Relaxed structures from a DFT study of interstitial C at the coincidence interface of Si-terminated CoSi2(111) with Si-terminated 3C-SiC(111)

They can include metastable forms and reference structures, such as a clean host or a free molecule. Learned potentials proposed many of the starting structures, and made any amorphous part.

A periodic cell (CCo32Si64), relaxed in r2SCAN:
97
Lattice="10.6311 0 0 0 10.6311 0 0 0 10.6311" pbc="T T T"
Co 7.957 2.647 0.032
Co 2.641 7.963 0.032
Co 7.957 7.962 0.045
Co -0.001 0.003 0.083
Co 5.285 0.005 0.083
Co 5.283 5.29 0.084
Co 10.629 5.289 0.082
C 2.638 2.648 0.434
Si 1.338 1.343 1.367
Si 3.945 1.343 1.369
Si 6.652 1.318 1.381
Si 9.263 1.318 1.382
Si 1.337 3.952 1.369
Si 3.945 3.951 1.367
Si 6.65 3.976 1.382
Si 9.264 3.975 1.382
Si 6.632 6.635 1.379
Si 9.283 6.638 1.381
Si 1.311 6.655 1.381
Si 3.969 6.658 1.383
Si 1.311 9.271 1.385
Si 3.971 9.267 1.379
Si 6.63 9.29 1.381
Si 9.285 9.287 1.378
Co 5.289 2.647 2.666
Co 10.625 2.647 2.666
Co 2.642 5.296 2.665
Co 7.956 5.306 2.71
Co 5.3 7.963 2.71
Co 10.613 7.962 2.711
Co 2.642 10.63 2.666
Co 7.957 10.618 2.71
Si 1.3 1.309 3.997
Si 3.982 1.305 3.992
Si 6.63 1.329 4.026
Si 9.287 1.327 4.022
Si 1.302 3.987 3.993
Si 3.98 3.989 3.997
Si 6.631 3.964 4.022
Si 9.286 3.967 4.025
Si 1.324 6.636 4.025
Si 3.962 6.633 4.023
Si 6.634 6.642 4.034
Si 9.279 6.639 4.031
Si 1.324 9.287 4.022
Si 3.959 9.291 4.027
Si 6.636 9.283 4.03
Si 9.279 9.285 4.035
Co 2.643 2.647 5.278
Co 5.307 5.31 5.338
Co 10.61 5.312 5.338
Co 5.307 10.614 5.338
Co 10.61 10.613 5.338
Co 7.959 2.647 5.379
Co 2.642 7.961 5.379
Co 7.957 7.962 5.376
Si 1.313 1.316 6.593
Si 3.972 1.316 6.597
Si 1.312 3.979 6.597
Si 3.975 3.976 6.595
Si 6.618 1.318 6.685
Si 9.3 1.319 6.687
Si 6.616 3.975 6.688
Si 9.299 3.975 6.684
Si 1.316 6.619 6.685
Si 3.969 6.623 6.687
Si 6.626 6.628 6.695
Si 9.291 6.63 6.698
Si 1.315 9.303 6.687
Si 3.97 9.302 6.685
Si 6.624 9.295 6.697
Si 9.292 9.295 6.694
Co 7.96 0.002 8.023
Co 2.642 0.07 8.004
Co 0.067 2.647 8.002
Co 5.219 2.646 8.005
Co 2.643 5.222 8.004
Co 7.958 5.292 8.024
Co 5.287 7.962 8.023
Co 10.628 7.961 8.023
Co 2.642 2.646 9.002
Si 1.113 1.118 9.268
Si 4.172 1.117 9.263
Si 6.649 1.323 9.341
Si 9.267 1.325 9.341
Si 6.649 3.97 9.341
Si 9.266 3.969 9.343
Si 1.113 4.175 9.265
Si 4.171 4.176 9.267
Si 1.319 6.655 9.343
Si 3.965 6.653 9.34
Si 1.319 9.271 9.34
Si 3.964 9.271 9.342
Si 6.627 6.636 9.361
Si 9.286 6.633 9.357
Si 6.631 9.289 9.357
Si 9.285 9.291 9.36

A periodic cell (CCo32Si64), relaxed in r2SCAN:
97
Lattice="10.6311 0 0 0 10.6311 0 0 0 10.6311" pbc="T T T"
Co 5.306 0.01 -0.001
C 9.283 3.986 -0.001
Co 5.315 5.316 0.001
Co 10.566 5.269 0.001
Co 2.628 7.962 -0.001
Co 7.952 7.952 0.001
Si 1.309 1.327 1.347
Si 3.966 1.331 1.324
Si 6.646 1.346 1.31
Si 3.967 3.984 1.322
Si 1.292 6.623 1.31
Si 3.966 6.646 1.325
Si 6.625 6.642 1.349
Si 1.308 9.305 1.324
Si 3.968 9.299 1.314
Si 6.623 9.303 1.326
Si 9.283 9.301 1.32
Si 9.311 1.301 1.376
Si 1.336 3.958 1.376
Si 6.595 4.017 1.378
Si 9.251 6.675 1.378
Si 9.284 3.988 1.74
Co 7.95 0.001 2.648
Co 5.297 2.654 2.647
Co 2.635 5.317 2.647
Co 10.614 7.972 2.646
Co 2.647 10.624 2.65
Co 0.006 2.63 2.75
Co 5.287 7.98 2.652
Co 7.926 5.343 2.75
Si 1.341 1.3 4.017
Si 3.977 1.32 3.975
Si 6.61 1.318 3.981
Si 9.28 1.292 4.011
Si 1.342 3.987 4.012
Si 3.966 3.989 3.977
Si 6.593 3.978 4.013
Si 3.958 6.646 3.974
Si 1.319 6.659 3.98
Si 6.592 6.678 4.018
Si 9.288 6.676 4.011
Si 1.317 9.292 3.972
Si 3.966 9.304 3.986
Si 6.619 9.308 3.973
Si 9.281 9.303 3.978
Si 9.279 3.989 4.107
Co 2.672 2.65 5.315
Co 7.926 2.627 5.315
Co 0.008 5.345 5.315
Co 5.262 5.322 5.315
Co 2.644 7.98 5.314
Co 7.944 8.007 5.316
Co 5.289 10.623 5.316
Co 10.62 10.596 5.314
Si 9.286 3.983 6.523
Si 1.342 1.294 6.612
Si 9.277 1.296 6.619
Si 1.341 3.994 6.618
Si 6.592 3.985 6.618
Si 1.324 6.654 6.649
Si 6.593 6.672 6.613
Si 9.285 6.679 6.619
Si 3.968 9.299 6.645
Si 3.976 1.326 6.656
Si 6.615 1.313 6.65
Si 3.968 3.983 6.653
Si 3.957 6.651 6.655
Si 1.314 9.295 6.657
Si 6.617 9.311 6.658
Si 9.284 9.3 6.652
Co 0.008 2.629 7.88
Co 7.928 5.341 7.881
Co 7.95 0 7.984
Co 5.299 2.655 7.983
Co 2.637 5.318 7.983
Co 5.287 7.979 7.981
Co 10.615 7.971 7.982
Co 2.647 10.623 7.978
Si 9.281 3.983 8.89
Si 1.309 1.33 9.281
Si 3.968 1.326 9.305
Si 6.642 1.349 9.32
Si 9.314 1.297 9.252
Si 1.339 3.954 9.252
Si 3.967 3.988 9.308
Si 6.598 4.014 9.254
Si 1.288 6.626 9.32
Si 3.968 6.641 9.306
Si 6.625 6.645 9.283
Si 9.255 6.671 9.254
Si 1.311 9.3 9.305
Si 3.966 9.304 9.316
Si 6.625 9.297 9.306
Si 9.282 9.302 9.31
Co 10.613 0.02 10.629
Co 2.619 2.656 10.629
Co 8 2.703 10.63

A periodic cell (CCo32Si64), relaxed in r2SCAN:
97
Lattice="10.6311 0 0 0 10.6311 0 0 0 10.6311" pbc="T T T"
Co 5.321 0.017 0.028
Co 7.986 2.668 0.019
Co 0.018 5.319 0.036
Co 5.309 5.317 0.023
Co 7.938 7.941 0.008
Co 2.661 7.995 0.02
Co 2.614 2.614 0.167
Si 1.036 1.032 1.042
Si 9.248 1.313 1.325
Si 9.303 6.653 1.347
Si 1.305 9.258 1.325
Si 6.646 9.311 1.344
Si 9.249 9.253 1.339
Si 6.664 1.342 1.352
Si 4.107 1.385 1.393
Si 4.029 4.034 1.388
Si 6.667 4.008 1.35
Si 9.33 3.972 1.352
Si 1.384 4.099 1.411
Si 6.633 6.641 1.364
Si 1.338 6.668 1.353
Si 3.997 6.678 1.35
Si 3.966 9.341 1.351
C 2.005 2.064 2.062
Co 2.611 0.165 2.624
Co 0.126 2.626 2.638
Co 7.985 0.009 2.68
Co 5.365 2.694 2.702
Co 8.004 5.315 2.675
Co 2.686 5.377 2.705
Co 0.003 7.994 2.68
Co 5.303 8.017 2.675
Si 6.667 1.342 4.018
Si 9.33 1.342 3.983
Si 4.026 1.382 4.042
Si 1.369 4.04 4.049
Si 4.006 4.016 4.027
Si 6.675 4.014 4.024
Si 9.349 3.968 3.978
Si 1.329 6.68 4.02
Si 4.009 6.681 4.026
Si 6.645 6.658 3.99
Si 9.313 6.652 4.002
Si 1.336 9.344 3.977
Si 6.647 9.319 4.002
Si 9.306 9.318 4.014
Si 3.951 9.369 3.97
Si 1.379 1.398 4.114
Co 0.016 0.023 5.332
Co 5.306 0.014 5.325
Co 8.004 2.666 5.327
Co 0.004 5.32 5.331
Co 5.329 5.337 5.348
Co 2.656 8.019 5.321
Co 7.968 7.978 5.322
Co 2.685 2.697 5.385
Si 6.633 1.353 6.65
Si 9.287 6.636 6.646
Si 6.621 9.3 6.642
Si 9.302 9.306 6.635
Si 1.339 1.344 6.678
Si 3.995 1.343 6.688
Si 9.302 1.336 6.665
Si 1.329 4.008 6.69
Si 4.009 4.015 6.692
Si 6.646 3.982 6.669
Si 9.314 3.99 6.664
Si 1.351 6.641 6.651
Si 3.967 6.657 6.666
Si 6.652 6.655 6.668
Si 1.324 9.315 6.666
Si 3.986 9.319 6.662
Co 2.661 0.01 8.005
Co 0.003 2.668 8.006
Co 5.306 2.666 8.025
Co 2.658 5.311 8.027
Co 7.972 5.311 7.99
Co 10.622 7.943 7.955
Co 5.303 7.976 7.985
Co 7.936 10.627 7.951
Si 9.204 9.213 9.223
Si 1.305 1.312 9.268
Si 3.968 1.34 9.349
Si 6.646 1.334 9.321
Si 9.249 1.327 9.263
Si 6.648 3.99 9.33
Si 9.308 4.002 9.329
Si 6.623 6.634 9.309
Si 9.304 6.624 9.318
Si 1.326 6.654 9.325
Si 3.986 6.652 9.329
Si 1.322 9.256 9.266
Si 3.994 9.317 9.325
Si 6.622 9.302 9.313
Si 1.338 3.969 9.352
Si 3.952 3.961 9.378
Co 10.477 10.489 10.501

A periodic cell (C53Co36Si124), relaxed in r2SCAN with the first 53 atoms held:
213
Lattice="11.2757 0 0 -5.6379 9.765 0 0 0 22.6216" pbc="T T T"
Co 0.56 2.131 0.224
Co 3.724 2.077 0.18
Co 7.621 2.184 0.18
Co 5.58 5.506 0.18
Co -4.067 8.218 0.224
Co 3.518 9.182 0.224
Co -1.726 5.23 0.847
Co 1.977 5.653 0.847
Co -0.24 8.648 0.847
Si 2.005 0.775 1.145
Si 9.608 1.346 1.145
Si 5.312 7.645 1.145
Si 5.624 1.184 1.162
Si 0.259 4.25 1.183
Si 3.857 4.306 1.162
Si 7.444 4.276 1.162
Si -2.081 7.419 1.183
Si 1.834 7.861 1.183
Si 0.004 0 19.827
Si 6.062 1.487 19.945
Si 0.769 2.977 19.949
Si 3.901 3.776 19.945
Si 6.963 4.503 19.945
Si -3.438 7.615 19.949
Si 2.681 8.939 19.949
Si 2.999 0.852 20.002
Si 9.044 2.169 20.002
Si -1.332 5.279 19.962
Si 1.738 5.97 19.962
Si 4.882 6.745 20.002
Si -0.395 8.283 19.962
C -0.994 3.494 20.524
C 2.13 4.197 20.493
C -3.062 5.826 20.493
C 3.115 7.154 20.524
C -2.11 8.883 20.524
C 0.944 9.508 20.493
C 9.593 0.386 20.564
C 1.181 1.268 20.564
C 4.352 2.074 20.629
C 7.309 2.729 20.629
C 5.264 4.963 20.629
C 0.004 6.51 20.604
C 6.151 8.112 20.564
Si 5.642 3.255 22.177
Si 0.004 0 22.281
Si 2.08 3.745 22.298
Si -3.429 6.095 22.298
Si 1.361 9.69 22.298
Si -1.45 3.329 22.35
Si 3.486 6.842 22.35
Si -2.024 9.36 22.35
Si 0.004 6.51 22.529
Si 0.129 2.124 2.622
Si 3.714 2.124 2.607
Si 7.523 2.156 2.611
Si 5.593 5.436 2.613
Si -3.888 8.541 2.621
Si 3.685 8.807 2.628
Si 1.812 5.344 2.989
Si -1.981 5.43 2.988
Si 0.002 8.663 2.997
Co 1.893 0.947 3.413
Co 5.63 1.092 3.417
Co 9.441 1.165 3.413
Co 3.729 4.282 3.418
Co 7.421 4.318 3.442
Co 1.89 7.556 3.444
Co 5.482 7.588 3.413
Co -0.09 4.277 3.452
Co -1.937 7.611 3.469
Si 7.546 0.032 4.241
Si 1.85 3.141 4.248
Si 5.588 3.228 4.217
Si 9.309 3.242 4.319
Si -0.048 6.477 4.314
Si 3.727 6.45 4.302
Si 7.388 6.514 4.26
Si 5.596 9.738 4.286
Si -1.895 9.761 4.301
Si 5.57 1.045 5.739
Si 3.691 4.32 5.743
Si 1.798 1.009 5.767
Si 9.367 1.058 5.763
Si -0.051 4.301 5.77
Si 7.487 4.313 5.764
Si -1.943 7.554 5.778
Si 1.817 7.569 5.766
Si 5.558 7.579 5.764
Co 1.808 3.214 6.533
Co 5.584 3.229 6.476
Co 1.799 9.732 6.525
Co 9.383 3.223 6.596
Co -0.059 6.471 6.571
Co 3.672 6.487 6.572
Co 7.472 6.483 6.553
Co -1.955 9.696 6.575
Co 5.554 9.713 6.655
Si 3.712 2.132 7.16
Si 7.464 2.146 7.202
Si 5.568 5.395 7.212
Si -0.024 2.108 7.409
Si -1.923 5.38 7.381
Si 1.807 5.384 7.358
Si -3.85 8.633 7.401
Si -0.075 8.627 7.361
Si 3.627 8.644 7.368
Si 5.587 3.25 8.748
Si 1.847 3.256 8.819
Si 7.5 6.431 8.837
Si -0.071 6.463 8.833
Si 3.61 6.52 8.833
Si -1.974 9.655 8.825
Si 1.694 9.739 8.812
Si -1.827 3.207 8.866
Si 5.406 9.644 8.928
Co 3.738 2.146 9.355
Co 7.463 2.184 9.407
Co 5.558 5.41 9.424
Co 0.085 2.028 9.82
Co -1.814 5.316 9.803
Co 1.803 5.44 9.763
Co -3.943 8.537 9.782
Co -0.197 8.592 9.807
Co 3.481 8.737 9.788
Si 5.609 1.112 10.147
Si 3.736 4.265 10.148
Si 9.232 1.201 10.242
Si 7.416 4.33 10.15
Si 5.327 7.445 10.23
Si 1.7 7.583 10.213
Si 0.052 4.204 10.274
Si -2.051 7.469 10.26
Si 2.249 1.029 10.392
C 0.621 0.262 10.632
Si -1.347 5.286 12.285
Si 1.754 5.967 12.294
Si -0.354 8.313 12.261
Si 2.738 8.963 12.314
Si 6.086 1.498 12.448
Si -3.397 7.591 12.414
Si 0.107 0.046 12.458
Si 9.114 2.192 12.459
Si 0.802 3.031 12.454
Si 3.921 3.797 12.466
Si 6.976 4.509 12.461
Si 4.86 6.793 12.464
Si 3.053 0.834 12.566
C 0.01 6.519 12.93
C -0.924 3.522 13.042
C 2.162 4.25 13.038
C -3.029 5.804 13.034
C 3.087 7.22 13.006
C -2.095 8.829 13.041
C 0.966 9.511 12.983
C 9.623 0.462 13.062
C 1.306 1.323 13.149
C 4.372 2.054 13.091
C 7.391 2.74 13.057
C 5.25 5.029 13.065
C 6.153 8.065 13.075
Si 9.574 0.483 14.946
Si -0.881 3.524 14.931
Si 2.174 4.272 14.939
Si -3.01 5.781 14.931
Si 0.016 6.519 14.852
Si 3.062 7.248 14.903
Si -2.12 8.791 14.93
Si 0.914 9.506 14.896
Si 1.31 1.298 15.001
Si 4.361 2.033 14.977
Si 7.394 2.749 14.953
Si 5.238 5.027 14.959
Si 6.125 8.036 14.958
C 7.833 0.988 15.55
C 0.433 4.775 15.525
C -1.701 7.029 15.527
C 1.323 7.752 15.511
C 4.368 8.493 15.539
C 4.811 0.267 15.551
C -0.443 1.774 15.56
C 2.62 2.539 15.587
C 5.667 3.272 15.572
C 8.68 4.017 15.565
C 3.493 5.516 15.558
C 6.544 6.279 15.566
C -3.856 9.3 15.555
Si 7.814 0.971 17.445
Si -0.452 1.764 17.435
Si 0.429 4.771 17.428
Si -1.706 7.027 17.429
Si 1.317 7.75 17.419
Si 4.362 8.491 17.423
Si -3.868 9.294 17.434
Si 4.779 0.261 17.454
Si 2.597 2.541 17.467
Si 5.656 3.265 17.453
Si 8.686 3.998 17.461
Si 3.495 5.526 17.457
Si 6.553 6.276 17.456
C 0.013 0.005 17.977
C 2.632 8.975 18.044
C 3.036 0.803 18.085
C 6.073 1.505 18.061
C 9.086 2.221 18.086
C 0.834 3.018 18.051
C 3.925 3.781 18.068
C 6.962 4.503 18.066
C -1.296 5.273 18.063
C 1.74 6.005 18.059
C 4.831 6.759 18.084
C -3.427 7.553 18.05
C -0.408 8.267 18.06

A periodic cell (C53Co36Si124), relaxed in r2SCAN with the first 53 atoms held:
213
Lattice="11.2757 0 0 -5.6379 9.765 0 0 0 22.6216" pbc="T T T"
Co 0.56 2.131 0.224
Co 3.724 2.077 0.18
Co 7.621 2.184 0.18
Co 5.58 5.506 0.18
Co -4.067 8.218 0.224
Co 3.518 9.182 0.224
Co -1.726 5.23 0.847
Co 1.977 5.653 0.847
Co -0.24 8.648 0.847
Si 2.005 0.775 1.145
Si 9.608 1.346 1.145
Si 5.312 7.645 1.145
Si 5.624 1.184 1.162
Si 0.259 4.25 1.183
Si 3.857 4.306 1.162
Si 7.444 4.276 1.162
Si -2.081 7.419 1.183
Si 1.834 7.861 1.183
Si 0.004 0 19.827
Si 6.062 1.487 19.945
Si 0.769 2.977 19.949
Si 3.901 3.776 19.945
Si 6.963 4.503 19.945
Si -3.438 7.615 19.949
Si 2.681 8.939 19.949
Si 2.999 0.852 20.002
Si 9.044 2.169 20.002
Si -1.332 5.279 19.962
Si 1.738 5.97 19.962
Si 4.882 6.745 20.002
Si -0.395 8.283 19.962
C -0.994 3.494 20.524
C 2.13 4.197 20.493
C -3.062 5.826 20.493
C 3.115 7.154 20.524
C -2.11 8.883 20.524
C 0.944 9.508 20.493
C 9.593 0.386 20.564
C 1.181 1.268 20.564
C 4.352 2.074 20.629
C 7.309 2.729 20.629
C 5.264 4.963 20.629
C 0.004 6.51 20.604
C 6.151 8.112 20.564
Si 5.642 3.255 22.177
Si 0.004 0 22.281
Si 2.08 3.745 22.298
Si -3.429 6.095 22.298
Si 1.361 9.69 22.298
Si -1.45 3.329 22.35
Si 3.486 6.842 22.35
Si -2.024 9.36 22.35
Si 0.004 6.51 22.529
Si 0.131 2.143 2.626
Si 3.733 2.144 2.604
Si 7.525 2.172 2.604
Si 5.6 5.45 2.593
Si -3.878 8.556 2.619
Si 3.687 8.816 2.623
Si 1.838 5.375 2.989
Si -1.969 5.461 2.983
Si 0.018 8.702 2.993
Co 1.912 0.969 3.396
Co 5.645 1.126 3.433
Co 9.446 1.178 3.394
Co -0.072 4.308 3.439
Co 3.756 4.305 3.416
Co 7.421 4.341 3.417
Co 5.489 7.598 3.393
Co -1.923 7.644 3.465
Co 1.897 7.584 3.452
Si 7.553 0.055 4.247
Si 1.877 3.168 4.212
Si 7.397 6.532 4.235
Si 5.613 9.755 4.221
Si 3.764 0.027 4.305
Si 5.603 3.25 4.254
Si 9.309 3.267 4.252
Si -0.034 6.51 4.308
Si 3.737 6.475 4.302
Si 1.845 1.053 5.738
Si 9.368 1.086 5.736
Si 7.462 4.326 5.732
Si 3.743 4.357 5.741
Si 5.573 7.588 5.732
Si 5.59 1.075 5.765
Si -0.035 4.34 5.751
Si -1.932 7.584 5.778
Si 1.837 7.605 5.767
Co 5.597 3.241 6.535
Co 1.874 3.276 6.476
Co 9.346 3.27 6.491
Co 7.469 6.489 6.509
Co 5.591 9.733 6.536
Co 1.83 9.759 6.539
Co -0.038 6.507 6.567
Co 3.694 6.53 6.581
Co -1.932 9.736 6.582
Si -0.03 2.178 7.164
Si 3.721 2.152 7.248
Si 5.583 5.414 7.236
Si 7.491 2.173 7.261
Si -1.924 5.412 7.323
Si 1.839 5.433 7.343
Si -3.819 8.635 7.334
Si -0.055 8.673 7.367
Si 3.699 8.699 7.373
Si 9.404 3.231 8.737
Si 5.579 3.205 8.813
Si 1.904 3.332 8.755
Si 7.488 6.41 8.79
Si -0.051 6.506 8.822
Si 3.657 6.577 8.847
Si -1.974 9.661 8.848
Si 5.577 9.69 8.812
Si 1.753 9.763 8.819
Co 0.066 2.206 9.398
Co 5.54 5.414 9.449
Co 3.646 2.082 9.493
Co 7.543 2.162 9.51
Co -1.868 5.348 9.727
Co -3.878 8.51 9.675
Co 1.835 5.506 9.817
Co -0.141 8.607 9.798
Co 3.615 8.829 9.809
Si 0.006 4.342 10.072
Si 5.613 1.106 10.171
Si 3.727 4.266 10.18
Si 7.401 4.339 10.154
Si -2.006 7.489 10.204
Si 5.428 7.509 10.227
Si 1.795 7.667 10.22
Si 1.869 0.913 10.312
Si 9.509 1.268 10.292
C 0.262 1.574 11.179
Si -1.334 5.274 12.273
Si 1.748 5.923 12.269
Si -0.354 8.305 12.258
Si 4.854 6.802 12.446
Si -3.425 7.626 12.365
Si 2.727 8.962 12.366
Si 3.014 0.823 12.545
Si 6.076 1.494 12.462
Si 9.084 2.198 12.491
Si 3.912 3.78 12.471
Si 6.962 4.513 12.46
Si 0.059 0.191 12.566
Si 0.789 2.828 12.565
C 0.015 6.506 12.914
C -0.917 3.511 13.037
C 2.134 4.185 13.015
C -3.035 5.817 13
C 3.078 7.2 13.002
C 6.126 8.117 13.041
C -2.098 8.824 13.012
C 0.954 9.508 12.998
C 9.562 0.479 13.147
C 4.356 2.037 13.084
C 7.368 2.747 13.069
C 5.239 5.034 13.063
C 1.385 1.245 13.361
Si 0.016 6.509 14.843
Si -0.88 3.519 14.937
Si 2.165 4.247 14.935
Si -3.014 5.785 14.909
Si 3.057 7.238 14.901
Si -2.127 8.783 14.922
Si 0.903 9.503 14.909
Si 9.546 0.485 15
Si 4.349 2.023 14.98
Si 7.381 2.748 14.962
Si 5.231 5.025 14.952
Si 6.115 8.047 14.951
Si 1.338 1.259 15.136
C 0.433 4.767 15.526
C 6.538 6.281 15.549
C -1.701 7.022 15.516
C 1.319 7.745 15.51
C 4.358 8.487 15.549
C 4.799 0.26 15.553
C 7.809 0.992 15.578
C -0.448 1.769 15.594
C 2.631 2.54 15.634
C 5.655 3.269 15.571
C 8.675 4.017 15.556
C 3.484 5.504 15.55
C -3.85 9.256 15.61
Si 0.429 4.768 17.429
Si 6.55 6.274 17.448
Si -1.707 7.021 17.424
Si 1.314 7.745 17.418
Si 4.358 8.485 17.429
Si 4.772 0.257 17.457
Si 7.8 0.972 17.461
Si -0.46 1.765 17.457
Si 2.604 2.545 17.494
Si 5.651 3.263 17.454
Si 8.684 3.999 17.457
Si 3.491 5.522 17.454
Si -3.866 9.269 17.464
C 0.01 -0.001 17.984
C 2.627 8.973 18.047
C 3.033 0.797 18.096
C 6.062 1.504 18.066
C 9.078 2.221 18.094
C 0.834 3.017 18.061
C 3.928 3.784 18.078
C 6.959 4.502 18.061
C -1.296 5.27 18.061
C 1.739 6.002 18.059
C 4.829 6.754 18.083
C -3.425 7.536 18.062
C -0.411 8.263 18.058

A periodic cell (C53Co36Si124), relaxed in r2SCAN with the first 53 atoms held:
213
Lattice="11.2757 0 0 -5.6379 9.765 0 0 0 22.6216" pbc="T T T"
Co 0.56 2.131 0.224
Co 3.724 2.077 0.18
Co 7.621 2.184 0.18
Co 5.58 5.506 0.18
Co -4.067 8.218 0.224
Co 3.518 9.182 0.224
Co -1.726 5.23 0.847
Co 1.977 5.653 0.847
Co -0.24 8.648 0.847
Si 2.005 0.775 1.145
Si 9.608 1.346 1.145
Si 5.312 7.645 1.145
Si 5.624 1.184 1.162
Si 0.259 4.25 1.183
Si 3.857 4.306 1.162
Si 7.444 4.276 1.162
Si -2.081 7.419 1.183
Si 1.834 7.861 1.183
Si 0.004 0 19.827
Si 6.062 1.487 19.945
Si 0.769 2.977 19.949
Si 3.901 3.776 19.945
Si 6.963 4.503 19.945
Si -3.438 7.615 19.949
Si 2.681 8.939 19.949
Si 2.999 0.852 20.002
Si 9.044 2.169 20.002
Si -1.332 5.279 19.962
Si 1.738 5.97 19.962
Si 4.882 6.745 20.002
Si -0.395 8.283 19.962
C -0.994 3.494 20.524
C 2.13 4.197 20.493
C -3.062 5.826 20.493
C 3.115 7.154 20.524
C -2.11 8.883 20.524
C 0.944 9.508 20.493
C 9.593 0.386 20.564
C 1.181 1.268 20.564
C 4.352 2.074 20.629
C 7.309 2.729 20.629
C 5.264 4.963 20.629
C 0.004 6.51 20.604
C 6.151 8.112 20.564
Si 5.642 3.255 22.177
Si 0.004 0 22.281
Si 2.08 3.745 22.298
Si -3.429 6.095 22.298
Si 1.361 9.69 22.298
Si -1.45 3.329 22.35
Si 3.486 6.842 22.35
Si -2.024 9.36 22.35
Si 0.004 6.51 22.529
Si 0.161 2.117 2.624
Si 3.751 2.116 2.62
Si 7.55 2.144 2.607
Si 5.622 5.424 2.615
Si -3.857 8.537 2.626
Si 3.712 8.808 2.623
Si 1.882 5.318 2.991
Si -1.927 5.405 2.997
Si 0.061 8.647 2.996
Co 1.934 0.94 3.416
Co 5.675 1.073 3.432
Co 9.472 1.159 3.408
Co 7.461 4.3 3.444
Co 1.944 7.535 3.449
Co 5.513 7.581 3.409
Co -0.029 4.264 3.472
Co 3.79 4.26 3.455
Co -1.889 7.598 3.455
Si 7.431 6.498 4.242
Si 7.594 0.016 4.264
Si 1.903 3.126 4.276
Si 5.639 3.199 4.265
Si 9.362 3.23 4.325
Si 3.778 6.429 4.331
Si 0.009 6.463 4.316
Si -1.848 9.748 4.305
Si 5.639 9.734 4.287
Si 1.881 1.001 5.773
Si 5.634 1.014 5.775
Si 9.435 1.053 5.752
Si 0.021 4.279 5.789
Si 3.753 4.301 5.79
Si 7.52 4.264 5.77
Si -1.884 7.528 5.776
Si 1.887 7.551 5.77
Si 5.625 7.568 5.754
Co 5.619 3.181 6.538
Co 7.523 6.434 6.518
Co -1.837 3.205 6.605
Co 1.884 3.197 6.582
Co 0.013 6.458 6.573
Co 3.748 6.5 6.614
Co -1.886 9.67 6.576
Co 1.905 9.703 6.566
Co 5.633 9.72 6.641
Si 7.523 2.126 7.229
Si 5.633 5.357 7.236
Si 3.755 2.075 7.31
Si 0.034 2.114 7.417
Si -1.857 5.368 7.358
Si 1.889 5.377 7.373
Si -3.772 8.575 7.362
Si 0.012 8.62 7.367
Si 3.76 8.656 7.392
Si 5.557 3.145 8.819
Si 7.559 6.318 8.795
Si 0.018 6.457 8.83
Si -1.904 9.586 8.829
Si -1.78 3.205 8.868
Si 1.918 3.234 8.871
Si 3.733 6.545 8.879
Si 1.867 9.719 8.867
Si 5.643 9.688 8.909
Co 7.513 2.146 9.43
Co 5.592 5.34 9.445
Co 3.675 1.967 9.592
Co -3.81 8.383 9.704
Co -1.766 5.304 9.791
Co 1.902 5.492 9.763
Co -0.05 8.582 9.784
Co 0.172 2.113 9.964
Co 3.755 8.834 10.11
Si 5.674 1.069 10.189
Si 3.768 4.205 10.201
Si 7.469 4.285 10.169
Si -1.901 7.447 10.19
Si 1.875 7.633 10.237
Si 1.955 0.75 10.287
Si 9.351 1.288 10.298
Si 0.122 4.304 10.25
Si 5.518 7.395 10.274
C 0.776 0.909 11.72
Si 5.17 9.417 12.121
Si -1.368 5.308 12.27
Si 1.748 6.003 12.301
Si -3.5 7.659 12.323
Si -0.399 8.314 12.259
Si 3.149 0.929 12.434
Si 0.82 3.136 12.431
Si 2.626 8.949 12.406
Si 6.12 1.518 12.469
Si 9.112 2.196 12.492
Si 3.934 3.805 12.487
Si 6.975 4.513 12.467
Si 4.831 6.705 12.476
C -0.008 6.532 12.926
C 1.43 1.47 12.994
C -0.918 3.538 13.032
C 2.175 4.312 13.034
C -3.057 5.854 12.993
C 3.066 7.213 13.036
C -2.155 8.874 12.962
C 0.894 9.505 13.014
C 9.466 0.452 13.144
C 4.432 2.081 13.097
C 7.407 2.758 13.082
C 5.25 4.997 13.1
C 6.049 8.025 13.068
Si -0.001 6.528 14.85
Si 1.273 1.281 14.882
Si -0.889 3.534 14.922
Si 2.161 4.281 14.934
Si -3.03 5.807 14.905
Si 3.045 7.242 14.928
Si 6.078 8.042 14.938
Si -2.156 8.81 14.879
Si 0.881 9.509 14.923
Si 9.533 0.48 14.981
Si 4.352 2.035 14.972
Si 7.383 2.756 14.97
Si 5.232 5.022 14.98
C 4.779 0.267 15.547
C -0.455 1.772 15.527
C 2.589 2.525 15.536
C 0.422 4.783 15.524
C -1.721 7.05 15.502
C 1.305 7.753 15.522
C -3.89 9.304 15.506
C 7.799 0.994 15.577
C 5.655 3.271 15.588
C 8.671 4.036 15.553
C 3.483 5.512 15.57
C 6.528 6.29 15.562
C 4.341 8.492 15.558
Si -0.454 1.765 17.416
Si 2.578 2.533 17.438
Si 0.42 4.776 17.426
Si -1.718 7.037 17.415
Si 1.307 7.751 17.427
Si 4.351 8.49 17.433
Si -3.884 9.301 17.405
Si 4.76 0.261 17.451
Si 7.797 0.976 17.459
Si 5.646 3.264 17.461
Si 8.68 4.008 17.454
Si 3.487 5.523 17.464
Si 6.546 6.282 17.451
C 0.005 0.008 17.971
C 0.826 3.019 18.043
C -3.437 7.562 18.041
C 3.02 0.802 18.074
C 6.057 1.504 18.067
C 9.083 2.225 18.078
C 3.911 3.774 18.062
C 6.956 4.506 18.066
C -1.304 5.282 18.058
C 1.733 6.006 18.063
C 4.825 6.758 18.088
C -0.418 8.27 18.058
C 2.622 8.977 18.051
